Relaxed structures: amorphous SiO2/HfO2 with an oxide layer of 75% Lu and 25% Y

Each slab has the added oxide between SiO2 below and HfO2 above. Learned potentials melted, quenched and relaxed it. DFT then relaxed only its middle, for up to 12 steps.

A slab (Hf24Lu6O108Si24Y2), relaxed in r2SCAN:
164
Lattice="10.5 0 0 0 10.5 0 0 0 29" pbc="T T F"
O 8.869 8.301 5.194
O 10.175 5.834 5.316
O 6.502 7.397 5.442
O 6.655 10.052 5.445
O 0.759 0.532 5.452
O 0.396 3.266 5.497
O 6.299 2.237 5.581
O 8.28 4 5.596
O 0.887 8.255 5.756
Si 7.415 8.677 5.839
Si 10.03 7.358 5.882
Si 9.808 4.388 5.99
O 5.803 4.938 5.994
Si 6.811 3.659 6.188
Si 0.844 1.93 6.303
Si 6.358 0.833 6.426
Si 0.954 9.727 6.438
Si 6.037 6.415 6.637
O 2.39 1.992 6.865
O 4.859 0.7 7.142
O 2.43 9.941 7.106
O 7.738 0.859 7.324
O 4.779 7.23 7.279
O 9.678 7.114 7.446
O 10.222 1.77 7.502
O 7.6 8.695 7.481
O 10.159 9.803 7.46
Si 3.263 0.778 7.576
O 9.866 4.404 7.605
O 6.827 3.411 7.784
O 7.197 6.24 7.796
Si 9.21 0.554 7.971
Si 8.287 7.394 8.214
O 2.878 5.903 8.346
O 4.265 3.652 8.603
Si 3.914 7.117 8.622
Si 5.809 3.312 9.015
O 1.615 3.76 9.014
O 2.989 8.383 9.027
Si 0.054 4.231 9.055
O 3.13 0.947 9.188
Si 3.017 4.515 9.211
O 9.069 0.371 9.544
O 5.917 1.766 9.514
O 0.003 5.633 9.831
O 8.501 7.396 9.798
O 9.787 3.169 10.002
O 4.779 6.835 9.97
O 0.442 8.161 9.976
O 6.313 4.21 10.258
Si 1.982 8.394 10.308
Si 9.934 6.993 10.49
Si 3.006 0.654 10.782
O 3.386 4.852 10.799
Si 5.926 1.093 10.956
O 2.166 9.804 11.047
Si 8.748 0.179 11.104
O 7.11 0.06 11.227
Si 3.852 6.374 11.246
O 4.54 0.386 11.332
O 2.398 7.146 11.269
Si 9.596 3.039 11.606
O 2.364 1.786 11.701
Si 6.69 3.895 11.802
O 9.355 9.425 11.819
O 9.242 1.496 11.911
O 8.293 3.912 12.016
O 6.142 2.309 12.077
O 9.828 6.709 12.071
O 0.33 3.523 12.527
O 4.488 6.9 12.602
O 6.06 4.831 12.877
Y 0.675 5.554 13.543
Lu 9.233 8.329 13.501
Hf 1.871 2.35 13.569
Lu 5.644 1.344 14.132
O 2.442 4.158 14.08
O 0.662 7.699 14.226
Hf 5.108 7.717 14.255
O 5.245 9.733 14.308
O 3.547 1.55 14.44
O 7.215 7.593 14.365
Lu 7.061 5.142 14.722
O 9.379 5.183 14.771
O 0.605 1.608 14.928
O 6.803 2.988 15.102
O 9.203 9.792 15.152
O 5.067 5.967 15.3
O 3.403 8.188 15.423
Lu 3.379 4.779 15.898
O 1.426 5.751 15.927
Lu 3.673 10.341 15.851
Hf 1.498 7.793 16.034
O 5.681 0.88 16.245
Hf 10.223 0.58 16.367
Y 8.043 8.366 16.457
O 1.25 9.759 16.538
O 7.705 6.101 16.608
Hf 9.823 5.53 16.652
O 10.041 7.476 16.819
Hf 6.724 2.35 17.019
O 8.752 2.285 17.502
O 0.33 3.877 17.502
O 5.842 4.136 17.458
O 3.175 3.534 17.608
O 8.633 10.156 17.677
O 3.597 10.398 17.906
O 0.912 1.231 18.125
O 2.128 7.51 18.224
Si 9.54 3.395 18.438
O 8.706 4.781 18.407
Hf 6.857 5.832 18.495
O 4.912 6.545 18.613
O 7.692 7.703 18.677
O 5.789 1.893 18.819
Lu 1.561 9.693 18.834
Hf 1.713 2.846 18.937
Hf 4.681 3.611 19.167
Hf 4.66 0.349 19.501
Hf 8.299 9.423 19.458
Hf 3.351 6.902 19.644
O 3.351 2.01 19.763
O 10.278 3.154 19.831
O 6.355 4.504 19.942
O 3.044 4.762 19.891
O 10.197 9.438 19.942
O 6.384 9.841 19.926
O 3.261 9.126 20.033
O 1.299 0.528 21.608
O 4.803 0.523 21.607
O 8.307 0.527 21.612
O 1.303 5.778 21.62
O 4.805 5.773 21.617
O 8.31 5.776 21.616
O 4.803 3.247 21.806
O 8.308 3.25 21.811
O 1.306 3.251 21.816
O 1.307 8.498 21.808
O 4.808 8.496 21.802
O 8.311 8.498 21.805
Hf 3.056 4.365 22.103
Hf 6.555 4.364 22.097
Hf 10.057 4.367 22.104
Hf 3.057 9.613 22.088
Hf 6.559 9.614 22.091
Hf 10.058 9.617 22.094
Hf 1.305 1.776 23.198
Hf 4.803 1.776 23.193
Hf 8.305 1.778 23.198
Hf 1.308 7.032 23.203
Hf 4.809 7.03 23.198
Hf 8.31 7.03 23.198
O 3.053 0.482 23.559
O 6.555 0.483 23.564
O 10.055 0.485 23.569
O 3.057 2.924 23.631
O 6.552 2.924 23.621
O 10.055 2.927 23.63
O 3.057 5.737 23.574
O 6.56 5.734 23.569
O 10.057 5.737 23.578
O 3.061 8.179 23.621
O 6.559 8.176 23.619
O 10.059 8.181 23.626

A slab (Hf24Lu6O108Si24Y2), relaxed in r2SCAN:
164
Lattice="10.5 0 0 0 10.5 0 0 0 29" pbc="T T F"
O 4.819 0.511 5.156
O 2.461 5.691 5.32
O 5.513 8.206 5.308
O 1.726 8.403 5.423
O 7.354 10.024 5.424
O 10.147 10.12 5.396
O 2.208 0.648 5.484
O 3.628 3.132 5.51
O 5.112 5.533 5.497
O 7.657 6.452 5.461
O 10.402 6.494 5.69
Si 3.611 1.467 5.833
Si 5.764 9.775 5.751
Si 3.704 4.766 5.923
Si 6.106 6.777 5.9
Si 1.202 9.896 5.903
Si 1.471 6.856 5.957
Si 8.765 9.824 6.241
Si 8.962 6.721 6.432
O 8.879 8.307 6.837
O 8.666 0.412 7.43
O 3.866 1.414 7.433
O 5.441 9.821 7.358
O 3.632 4.993 7.543
O 6.324 6.992 7.505
O 1.096 9.805 7.507
O 8.414 3.063 7.578
O 1.766 6.825 7.566
O 8.94 5.704 7.711
Si 5.03 0.634 8.25
Si 7.987 1.631 8.227
O 6.371 1.542 8.3
Si 3.048 6.274 8.388
Si 8.961 4.293 8.508
O 4.09 7.516 8.586
O 0.98 1.408 8.889
O 0.04 3.918 8.869
Si 5.702 7.468 8.917
Si 0.831 10.285 8.997
O 8.911 1.804 9.598
Si 10.454 2.413 9.607
O 4.407 0.437 9.694
O 7.864 4.411 9.742
O 6.181 8.85 9.706
O 10.052 9.706 9.707
O 2.808 5.593 9.855
O 2.065 9.666 9.944
O 6.215 6.441 10.044
O 5.097 4.234 10.352
Si 6.548 4.934 10.558
Si 3.353 10.276 10.691
Si 3.693 4.806 11.008
O 0.42 2.446 11.145
Si 5.843 9.184 11.255
O 9.376 7.012 11.389
Y 0.057 8.572 11.416
O 4.205 9.016 11.411
O 6.124 0.198 11.797
O 3.022 3.584 11.79
O 2.919 0.692 11.922
O 6.854 4.895 12.162
O 3.943 5.969 12.196
O 1.858 7.607 12.348
O 6.677 8.312 12.368
Si 10.278 2.747 12.573
O 9.742 4.272 12.671
Lu 8.389 6.157 12.831
O 9.179 1.603 12.989
O 0.719 10.329 13.1
Si 2.731 6.479 13.157
O 8.971 9.438 13.199
Si 5.735 0.66 13.331
O 5.436 2.271 13.285
Lu 3.16 2.276 13.372
Lu 2.719 9.411 13.441
Si 9.812 0.268 13.706
Si 7.485 8.931 13.668
O 0.886 2.69 13.82
O 2.072 5.174 13.871
O 4.372 0.087 13.993
O 6.908 10.357 14.262
Y 6.526 3.862 14.353
O 10.42 6.72 14.408
Hf 0.205 4.709 14.45
O 3.085 7.421 14.475
O 7.646 7.637 14.571
O 8.399 4.912 14.748
O 9.741 0.627 15.326
O 1.834 9.574 15.4
O 3.226 1.732 15.574
O 6.855 2.133 15.724
Hf 1.293 7.714 15.677
O 5.167 4.632 15.809
Lu 8.701 6.529 16.137
Lu 1.427 0.988 16.351
O 10.413 4.852 16.424
O 9.97 8.308 16.393
Hf 8.203 1.077 16.707
Lu 5.003 1.554 16.839
O 6.597 0.092 17.479
O 1.658 7.143 17.543
O 6.984 6.276 17.599
Hf 5.364 5.037 17.684
O 1.147 2.81 17.799
O 8.709 2.653 17.929
O 1.304 10.022 17.93
O 5.786 3.135 18.059
O 9.046 10.323 18.183
Hf 10.239 4.314 18.316
O 9.596 6.451 18.272
Hf 10.294 8.604 18.348
O 3.572 1.275 18.623
O 3.601 5.139 18.635
O 3.647 8.372 19.196
Hf 2.379 2.852 19.32
Hf 2.559 6.764 19.297
Hf 7.369 9.867 19.347
Hf 7.318 3.11 19.413
Hf 2.597 10.095 19.398
Hf 7.866 6.516 19.459
O 8.762 4.572 19.664
O 1.188 4.69 19.735
O 8.803 8.354 19.671
O 6.3 4.898 19.832
O 6.378 8.2 19.846
O 6.671 1.241 19.935
O 1.142 8.29 19.901
O 1.354 1.292 19.976
O 2.352 3.017 21.505
O 7.605 3.017 21.523
O 2.348 6.516 21.504
O 7.6 6.521 21.522
O 2.354 10.03 21.506
O 7.609 10.027 21.523
O 5.079 3.019 21.715
O 10.323 3.017 21.709
O 5.074 6.521 21.709
O 10.32 6.516 21.705
O 5.08 10.022 21.714
O 10.326 10.019 21.71
Hf 0.94 1.269 21.991
Hf 6.194 1.27 22.008
Hf 0.936 4.767 21.988
Hf 6.19 4.77 22.005
Hf 0.935 8.268 21.987
Hf 6.189 8.27 22.006
Hf 3.599 3.019 23.096
Hf 8.857 3.015 23.105
Hf 3.598 6.519 23.093
Hf 8.854 6.515 23.105
Hf 3.602 10.022 23.094
Hf 8.859 10.017 23.106
O 2.309 1.274 23.466
O 4.749 1.269 23.528
O 7.563 1.27 23.484
O 10.006 1.266 23.526
O 2.305 4.77 23.462
O 4.745 4.772 23.523
O 7.559 4.768 23.479
O 10.002 4.766 23.523
O 2.306 8.271 23.456
O 4.745 8.27 23.524
O 7.56 8.27 23.479
O 10.002 8.264 23.521

A slab (Hf24Lu6O108Si24Y2), relaxed in r2SCAN:
164
Lattice="10.5 0 0 0 10.5 0 0 0 29" pbc="T T F"
O 3.666 2.724 5.34
O 3.032 5.545 5.264
O 1.016 7.548 5.298
O 10.329 9.98 5.489
O 8.821 7.913 5.565
O 4.324 0.111 5.725
O 6.169 8.656 5.688
O 1.853 0.997 5.871
O 6.963 6.157 5.928
Si 2.386 6.914 5.945
O 3.54 8.05 5.926
O 9.912 2.078 5.985
Si 3.625 4.202 6.03
Si 10.304 8.427 5.967
Si 3.38 1.358 6.192
Si 7.364 7.682 6.232
Si 0.332 0.782 6.307
Si 4.714 9.126 6.27
O 7.902 3.769 6.417
O 5.187 4.408 6.397
O 10.488 4.592 6.709
Si 6.7 4.818 6.774
Si 9.413 3.357 6.852
O 2.556 3.998 7.253
O 1.871 6.428 7.429
O 10.494 8.426 7.597
Si 1.29 4.928 7.665
O 3.558 1.579 7.799
O 7.48 7.823 7.832
O 0.295 0.471 7.911
O 4.841 9.188 7.871
O 9.469 2.91 8.413
O 6.757 5.049 8.386
Si 10.331 9.633 8.686
Si 6.755 6.646 8.917
O 4.723 3.605 9.013
Si 4.117 2.095 9.23
O 0.917 4.606 9.213
O 8.832 9.605 9.297
O 5.201 6.436 9.428
Si 4.94 9.83 9.351
O 5.238 0.915 9.475
Si 10.141 3.583 9.732
O 0.878 9.462 9.896
O 6.249 9.189 10.043
O 3.56 9.356 10.035
Si 5.056 4.853 10.086
O 7.713 7.133 10.168
Si 7.783 8.82 10.253
O 3.082 2.04 10.427
O 9.303 4.728 10.466
O 0.238 2.575 10.793
Si 2.163 8.993 10.759
O 6.337 4.663 11.038
O 3.76 5.023 11.124
O 2.059 7.479 11.277
Y 0.897 5.588 11.659
O 8.213 9.144 11.764
Y 1.721 1.498 11.89
Lu 8.067 5.331 12.01
O 9.747 6.948 12.02
O 2.141 9.839 12.156
Si 3.968 5.457 12.7
Si 8.979 8.135 12.772
O 4.794 6.872 12.919
O 9.929 4.368 13.072
O 2.478 5.828 13.239
Lu 2.884 8.136 13.419
O 4.769 9.423 13.424
O 4.814 4.383 13.512
O 7.761 7.324 13.569
O 9.955 9.15 13.574
O 5.764 1.442 13.727
O 2.453 2.194 13.753
O 7.689 4.294 14.226
O 9.17 1.982 14.342
Si 9.277 3.578 14.318
Si 5.154 0.122 14.435
Hf 5.827 7.838 14.37
Hf 5.884 3.174 14.604
Si 0.111 8.655 15
O 10.179 7.127 15.125
O 1.718 8.811 15.098
Si 2.992 1.99 15.226
O 3.835 0.529 15.32
O 6.425 9.857 15.255
O 4.068 7.844 15.464
Lu 8.264 0.715 15.759
O 4.157 3.055 15.786
O 9.817 4.126 15.765
Lu 8.544 6.108 15.802
O 6.592 7.021 15.995
O 9.901 9.623 16.081
O 6.876 2.353 16.162
O 1.939 2.269 16.416
Hf 2.962 8.53 17.017
O 1.502 4.863 17.613
O 1.209 7.529 17.58
O 8.672 7.51 17.602
Lu 6.652 8.557 17.558
O 8.41 4.928 17.706
O 4.688 9.541 17.727
O 1.562 9.995 17.728
O 8.156 10.126 17.702
Hf 3.012 3.442 17.75
Hf 10.244 3.717 17.785
O 4.879 4.438 17.848
Lu 6.82 3.438 18.015
O 8.88 2.227 18.107
Hf 10.216 8.833 18.051
O 3.444 7.103 18.564
O 3.527 1.767 18.763
O 1.079 2.568 18.788
Hf 1.471 6.187 19.148
O 6.502 7.092 19.066
O 6.416 1.753 19.165
Hf 4.886 0.34 19.272
Hf 1.646 0.743 19.253
Hf 8.184 0.751 19.313
Hf 4.902 5.842 19.286
Hf 8.432 6.228 19.282
O 10.161 4.813 19.587
O 10.204 7.383 19.593
O 10.164 10.267 19.612
O 3.076 4.754 19.738
O 6.737 4.712 19.812
O 6.669 9.82 19.774
O 3.148 9.959 19.874
O 1.408 0.647 21.405
O 4.915 0.648 21.4
O 8.418 0.643 21.409
O 1.404 5.894 21.405
O 4.914 5.893 21.401
O 8.41 5.893 21.405
O 1.409 3.369 21.593
O 4.911 3.372 21.594
O 8.409 3.365 21.594
O 1.413 8.622 21.596
O 4.917 8.624 21.585
O 8.419 8.618 21.596
Hf 3.159 4.49 21.887
Hf 6.663 4.49 21.888
Hf 10.158 4.488 21.887
Hf 3.166 9.741 21.883
Hf 6.669 9.741 21.883
Hf 10.165 9.742 21.894
Hf 1.411 1.905 22.986
Hf 4.913 1.906 22.983
Hf 8.411 1.905 22.989
Hf 1.409 7.155 22.985
Hf 4.912 7.158 22.978
Hf 8.412 7.154 22.987
O 3.167 0.617 23.35
O 6.663 0.618 23.352
O 10.166 0.616 23.366
O 3.16 3.058 23.414
O 6.66 3.059 23.418
O 10.159 3.057 23.414
O 3.16 5.869 23.351
O 6.663 5.868 23.357
O 10.16 5.864 23.357
O 3.166 8.308 23.408
O 6.66 8.309 23.408
O 10.162 8.306 23.421

A slab (Hf24Lu6O108Si24Y2), relaxed in r2SCAN:
164
Lattice="10.5 0 0 0 10.5 0 0 0 29" pbc="T T F"
O 9.397 2.346 5.212
O 0.727 4.237 5.246
O 8.346 4.826 5.219
Si 9.644 3.925 5.614
O 1.41 1.772 5.682
O 10.32 10.194 5.703
O 6.551 6.678 5.826
O 3.377 3.662 5.889
Si 10.37 1.303 5.998
Si 1.814 3.294 6.092
O 2.364 9.515 6.207
Si 7.235 5.285 6.336
O 4.699 8.564 6.431
O 6.019 4.172 6.481
Si 0.819 9.331 6.658
O 4.219 6.012 6.751
Si 5.361 7.169 6.818
Si 4.443 4.417 6.873
O 0.429 7.787 6.986
O 9.6 4.135 7.201
Si 3.451 9.07 7.335
O 9.992 1.498 7.58
O 1.483 3.366 7.69
O 7.773 5.666 7.845
O 2.749 7.837 8.173
O 0.869 9.965 8.158
Si 0.24 4.218 8.319
Si 1.226 7.245 8.335
O 5.928 7.349 8.346
O 4.053 10.207 8.338
O 4.112 3.984 8.398
O 0.948 5.666 8.431
Si 10.428 0.563 8.833
Si 7.256 6.699 8.958
O 8.367 7.816 9.235
O 9.135 10.251 9.354
O 3.266 1.794 9.67
Si 3.768 0.269 9.838
Si 3.661 3.36 9.826
O 10.297 3.922 9.818
O 0.827 7.756 9.794
O 0.453 1.255 10.185
O 6.881 5.953 10.311
Si 8.642 9.03 10.265
O 2.392 4.162 10.484
O 2.743 9.851 10.687
O 5.069 0.228 10.775
O 4.948 3.4 10.815
O 7.3 9.598 10.942
Si 0.86 4.28 11.029
Si 0.45 7.485 11.325
O 9.607 8.419 11.43
O 0.425 5.813 11.562
Si 6.32 0.098 11.748
Si 0.21 1.43 11.806
Si 6.91 5.826 11.904
O 0.512 3.039 12.037
O 6.616 1.69 12.124
Si 5.845 3.148 12.139
O 7.082 4.215 12.154
Si 2.283 9.703 12.236
O 1.478 8.28 12.322
O 1.353 0.507 12.541
O 9.319 0.976 12.48
O 5.627 6.468 12.63
O 8.157 6.56 12.634
O 2.707 5.761 13.307
O 3.476 9.704 13.347
O 6.424 9.99 13.252
O 4.936 3.409 13.456
Lu 9.132 5.072 13.954
Lu 6.884 7.92 13.965
Hf 8.117 0.772 14.153
O 0.696 4.261 14.266
Lu 4.536 5.627 14.316
O 8.528 2.899 14.362
Si 1.526 5.64 14.367
O 0.242 6.692 14.412
O 8.505 9.117 14.566
O 7.135 5.445 14.85
O 4.759 7.861 14.821
Si 3.76 9.154 14.904
Y 4.208 2.216 15.216
O 6.426 1.602 15.33
O 2.132 1.756 15.444
Y 0.003 8.661 15.386
O 9.571 0.735 15.502
Lu 0.157 2.632 15.519
O 2.26 9.06 15.56
O 2.429 5.674 15.749
Hf 7.208 3.645 15.827
O 4.455 10.31 15.875
O 5.155 4.234 16.136
O 9.267 4.428 16.212
Lu 2.143 0.351 17.1
O 0.274 7.059 17.42
O 0.294 9.627 17.359
O 7.428 9.742 17.378
Hf 5.883 0.514 17.452
O 4.097 1.698 17.49
O 7.44 1.968 17.531
O 0.409 1.851 17.558
O 4.002 7.023 17.62
O 7.483 6.952 17.638
O 7.262 4.537 17.71
Hf 2.147 5.936 17.703
Lu 9.166 0.468 17.769
Hf 9.164 5.633 17.919
Hf 5.473 5.544 18.044
O 0.757 4.592 18.155
O 3.522 4.567 18.315
O 5.434 9.48 18.798
O 2.341 9.464 18.88
Hf 7.397 8.363 19.002
Hf 0.369 8.385 19.053
Hf 4.029 2.828 19.172
Hf 0.32 2.963 19.204
Hf 7.41 3.084 19.221
Hf 3.887 8.275 19.201
O 9.135 9.427 19.324
O 9.112 4.212 19.361
O 5.758 1.602 19.527
O 5.645 4.156 19.497
O 9.155 1.717 19.624
O 2.182 2.04 19.606
O 5.686 6.947 19.623
O 9.259 6.943 19.599
O 2.099 6.963 19.567
O 0.425 2.87 21.271
O 3.931 2.867 21.268
O 7.431 2.868 21.269
O 0.423 8.122 21.283
O 3.93 8.118 21.28
O 7.432 8.12 21.282
O 0.432 0.342 21.469
O 3.932 0.34 21.466
O 7.433 0.34 21.469
O 0.433 5.595 21.476
O 3.933 5.593 21.472
O 7.434 5.593 21.474
Hf 2.182 1.456 21.752
Hf 5.684 1.455 21.752
Hf 9.182 1.458 21.754
Hf 2.183 6.708 21.766
Hf 5.685 6.707 21.765
Hf 9.182 6.711 21.769
Hf 0.433 4.119 22.858
Hf 3.933 4.118 22.855
Hf 7.434 4.117 22.857
Hf 0.431 9.375 22.864
Hf 3.933 9.373 22.861
Hf 7.433 9.373 22.863
O 2.182 2.825 23.223
O 5.682 2.824 23.224
O 9.181 2.825 23.229
O 2.18 8.079 23.236
O 5.681 8.078 23.237
O 9.18 8.079 23.244
O 2.184 0.02 23.283
O 5.681 0.02 23.284
O 9.183 0.022 23.286
O 2.186 5.266 23.289
O 5.683 5.264 23.287
O 9.184 5.266 23.29

A slab (Hf24Lu6O108Si24Y2), relaxed in r2SCAN:
164
Lattice="10.5 0 0 0 10.5 0 0 0 29" pbc="T T F"
O 9.19 0.723 5.179
O 6.332 1.3 5.158
O 3.861 0.31 5.322
O 1.359 10.039 5.405
O 3.289 8.157 5.585
O 3.444 5.372 5.738
Si 7.74 1.018 5.933
Si 4.929 1.329 6.012
Si 2.856 9.693 5.968
Si 10.483 0.13 6.05
O 4.402 2.863 6.092
Si 3.821 6.833 6.364
O 5.456 6.79 6.382
O 1.947 3.514 6.737
Si 3.469 4.04 6.688
O 7.414 4.981 6.651
O 8.003 7.577 6.747
O 7.447 10.14 6.715
O 0.426 1.409 6.92
O 7.867 2.301 6.919
O 9.841 3.925 6.886
O 9.927 9.384 6.923
Si 6.879 6.454 7.076
Si 0.567 2.962 7.312
Si 8.284 3.799 7.347
Si 8.409 9.022 7.352
O 5.157 0.792 7.546
O 3.045 9.826 7.598
O 3.082 6.84 7.843
O 3.98 4.497 8.193
O 5.314 8.679 8.366
Si 4.472 10.071 8.371
O 6.716 6.516 8.695
O 0.556 2.949 8.93
O 8.104 3.951 8.939
O 8.279 9.181 8.944
Si 3.431 5.805 9.04
Si 5.727 7.532 9.466
O 4.258 10.48 9.896
O 2.161 5.473 9.954
O 4.501 6.609 9.986
O 5.871 3.246 10.345
Si 0.921 2.401 10.395
Si 7.386 3.895 10.38
O 2.347 1.648 10.511
Si 7.907 9.106 10.512
O 6.465 8.344 10.672
O 10.329 1.272 10.817
O 7.914 0.117 11.137
Si 3.518 0.709 11.121
O 7.288 5.32 11.053
O 0.039 6.331 11.234
O 8.27 2.802 11.26
Si 1.263 5.28 11.287
O 0.854 3.709 11.36
Si 8.908 1.372 11.564
O 8.852 8.334 11.578
Si 5.172 3.123 11.812
O 4.561 1.634 11.938
O 3.959 4.188 12.04
O 3.081 10.029 12.15
Si 9.69 7.114 12.378
O 2.01 5.689 12.681
O 6.256 3.505 12.941
Lu 6.735 5.772 12.993
O 9.112 1.149 13.17
Si 3.439 5.161 13.248
O 8.751 6.152 13.209
O 4.551 6.36 13.423
O 10.436 8.064 13.455
Lu 8.389 9.585 13.843
Si 2.811 10.23 13.756
O 1.693 0.841 13.868
O 6.906 8.009 14.294
O 4.318 0.058 14.407
O 10.053 3.384 14.401
O 6.887 0.506 14.48
Lu 7.698 2.84 14.482
O 2.516 8.826 14.54
O 3.192 4.47 14.689
Lu 4.75 8.079 14.711
Hf 0.081 1.479 14.864
O 7.011 4.871 15.031
O 9.982 9.913 15.249
Si 5.511 0.836 15.268
Hf 0.598 8.11 15.43
O 5.618 2.452 15.479
Y 0.776 4.605 15.67
O 9.844 6.572 15.82
Lu 7.71 6.685 16.012
O 8.879 1.861 16.062
O 1.43 2.31 16.132
Y 4.952 4.5 16.068
O 1.917 6.582 16.088
O 5.319 6.789 16.155
O 5.315 0.29 16.773
O 0.802 8.491 17.507
O 6.94 5.577 17.735
O 0.131 3.718 17.84
O 7.055 8.234 17.756
O 3.879 2.914 17.864
O 3.874 5.569 17.859
Hf 8.979 2.098 18
O 7.134 3.109 17.951
Hf 2.238 7.094 17.99
O 3.864 8.29 17.953
Hf 1.828 2.036 18.069
Hf 5.719 1.66 18.245
Hf 5.502 6.916 18.251
O 0.098 0.99 18.408
O 7.681 0.63 18.457
O 2.572 0.32 18.75
O 1.8 5.59 19.256
Hf 7.226 9.387 19.343
Lu 0.38 9.582 19.318
O 5.438 0.162 19.524
Hf 3.796 4.284 19.464
Hf 7.287 4.539 19.468
O 8.977 5.615 19.483
Hf 3.795 9.518 19.564
Hf 0.095 4.607 19.686
O 1.997 3.077 19.848
O 5.476 5.449 19.786
O 5.42 2.936 19.904
O 8.994 3.073 19.893
O 5.528 8.182 19.921
O 2.072 8.306 19.89
O 9.015 8.751 19.886
O 0.248 1.247 21.516
O 3.745 1.248 21.517
O 7.247 1.248 21.517
O 0.249 6.498 21.52
O 3.746 6.497 21.521
O 7.244 6.499 21.521
O 0.245 3.769 21.709
O 3.746 3.77 21.713
O 7.247 3.77 21.711
O 0.246 9.019 21.711
O 3.749 9.022 21.71
O 7.245 9.019 21.714
Hf 1.995 2.652 22.001
Hf 5.496 2.653 22.002
Hf 8.996 2.652 22.001
Hf 1.997 7.902 22.004
Hf 5.495 7.901 22.007
Hf 8.996 7.902 22.005
Hf 0.247 5.235 23.099
Hf 3.745 5.236 23.102
Hf 7.246 5.236 23.1
Hf 0.247 10.487 23.097
Hf 3.748 10.487 23.099
Hf 7.247 10.485 23.1
O 1.995 1.276 23.474
O 5.497 1.27 23.469
O 8.996 1.272 23.47
O 1.993 4.084 23.528
O 5.497 4.08 23.53
O 8.997 4.082 23.529
O 1.996 6.526 23.477
O 5.493 6.521 23.476
O 8.996 6.523 23.474
O 1.998 9.336 23.527
O 5.495 9.33 23.535
O 8.997 9.332 23.532

A slab (Hf24Lu6O108Si24Y2), relaxed in r2SCAN:
164
Lattice="10.5 0 0 0 10.5 0 0 0 29" pbc="T T F"
O 3.067 4.83 5.172
O 4.667 7.1 5.24
O 5.625 4.54 5.292
O 2.52 8.545 5.367
O 5.421 1.825 5.553
O 1.335 2.779 5.581
O 0.708 10.421 5.624
Si 4.436 5.567 5.686
O 0.04 7.7 5.702
O 4.965 9.688 5.684
O 9.241 5.176 5.812
Si 4.02 8.399 5.976
O 3.071 0.876 6.073
O 7.597 3.036 6.051
Si 1.106 8.886 6.084
Si 1.522 1.25 6.187
Si 5.995 3.208 6.157
Si 2.011 4.146 6.214
Si 4.64 0.647 6.318
Si 10.241 6.297 6.48
O 1.077 5.396 6.668
Si 8.636 4.002 6.782
O 4.352 5.691 7.307
O 9.753 3.099 7.523
O 2.792 3.655 7.567
O 3.855 8.33 7.606
O 1.115 1.322 7.732
O 5.402 3.393 7.681
O 1.316 8.785 7.711
O 5.012 0.699 7.902
O 7.817 4.798 7.938
O 9.558 6.74 7.899
Si 4.153 4.334 8.166
Si 10.461 2.067 8.54
Si 2.661 8.774 8.628
Si 8.626 5.834 8.867
O 2.991 10.24 9.222
Si 4.494 0.313 9.373
O 9.489 1.106 9.395
O 0.712 2.929 9.737
O 7.621 6.753 9.715
O 4.096 4.274 9.774
O 9.643 5.15 9.909
O 2.297 7.861 9.925
O 0.155 9.39 10.109
O 5.373 9.659 10.057
O 7.926 9.783 10.19
O 4.441 1.664 10.259
Si 9.403 10.355 10.45
Si 4.075 3.081 10.875
Si 1.165 8.422 10.96
Si 6.605 9.582 11.125
Si 0.965 3.232 11.285
Si 7.229 6.643 11.293
O 5.972 5.658 11.367
Si 9.985 5.771 11.367
O 0.146 7.232 11.464
O 2.584 3.046 11.573
O 6.8 8.105 11.795
O 0.619 4.731 11.861
O 9.467 0.056 12.081
O 8.537 5.998 12.084
O 5.019 3.333 12.199
O 6.317 0.131 12.273
O 1.604 9.068 12.344
O 0.282 2.341 12.403
Si 5.284 5.014 12.683
O 3.77 5.426 12.929
O 7.73 2.497 13.372
Hf 9.413 1.542 13.569
Lu 10.412 9.086 13.562
Lu 2.969 3.672 13.82
Lu 5.94 1.377 13.864
O 6.303 4.998 13.88
O 8.354 10.404 14.541
O 0.391 0.366 14.661
O 7.745 7.708 14.668
O 3.927 1.932 14.757
Lu 7.716 4.04 15.032
Si 7.455 9.196 15.172
O 5.927 9.824 15.163
O 1.576 3.203 15.308
O 10.388 7.983 15.342
O 4.117 4.514 15.436
O 9.328 2.48 15.497
O 9.567 5.198 15.45
O 6.401 2.465 15.804
Lu 2.029 0.998 15.96
O 2.775 9.292 15.976
Si 3.895 5.795 16.43
Hf 8.639 6.87 16.421
O 4.84 7.11 16.363
Hf 0.14 3.784 16.45
O 2.371 6.309 16.452
Hf 4.629 9.052 16.512
Y 9.397 0.508 16.684
Hf 4.765 2.897 16.655
Hf 1.268 8.006 16.728
O 8.005 9.058 16.723
O 7.54 5.142 16.958
O 3.787 1.191 17.272
O 0.564 1.931 17.436
O 0.665 9.883 17.459
O 10.304 6.775 17.597
O 4.288 4.86 17.723
O 7.835 0.632 18.157
O 0.783 4.384 18.304
O 7.648 7.165 18.336
O 5.009 9.563 18.339
O 5.444 2.669 18.723
O 8.542 3.423 18.843
O 1.678 7.915 18.893
Hf 7.71 5.297 19.016
Lu 7.422 9.135 19.076
Hf 4.269 0.892 19.242
Hf 0.746 6.106 19.29
Hf 0.713 9.545 19.491
Hf 7.782 1.834 19.641
Y 0.846 2.562 19.608
O 3.026 2.667 19.556
Hf 4.191 4.28 19.631
O 9.439 8.882 19.561
O 2.384 0.28 19.982
O 5.987 5.285 20.023
O 6.124 0.551 20.128
O 9.655 1.044 20.076
O 2.573 5.47 20.064
O 9.464 5.711 20.074
O 0.774 4.188 21.697
O 4.272 4.186 21.698
O 7.771 4.187 21.696
O 0.773 9.438 21.695
O 4.272 9.437 21.696
O 7.773 9.437 21.693
O 0.775 1.465 21.889
O 4.274 1.464 21.89
O 7.773 1.464 21.889
O 0.774 6.715 21.89
O 4.273 6.713 21.893
O 7.774 6.714 21.889
Hf 2.523 0.351 22.18
Hf 6.023 0.351 22.179
Hf 9.524 0.352 22.178
Hf 2.523 5.6 22.182
Hf 6.023 5.6 22.181
Hf 9.524 5.601 22.18
Hf 0.774 2.936 23.279
Hf 4.274 2.936 23.28
Hf 7.774 2.936 23.28
Hf 0.774 8.188 23.28
Hf 4.275 8.187 23.28
Hf 7.774 8.187 23.277
O 2.525 1.789 23.704
O 6.024 1.791 23.704
O 9.523 1.789 23.703
O 2.521 4.231 23.656
O 6.023 4.232 23.655
O 9.523 4.23 23.653
O 2.523 7.04 23.705
O 6.025 7.042 23.703
O 9.524 7.04 23.704
O 2.521 9.482 23.653
O 6.024 9.482 23.652
O 9.522 9.481 23.65
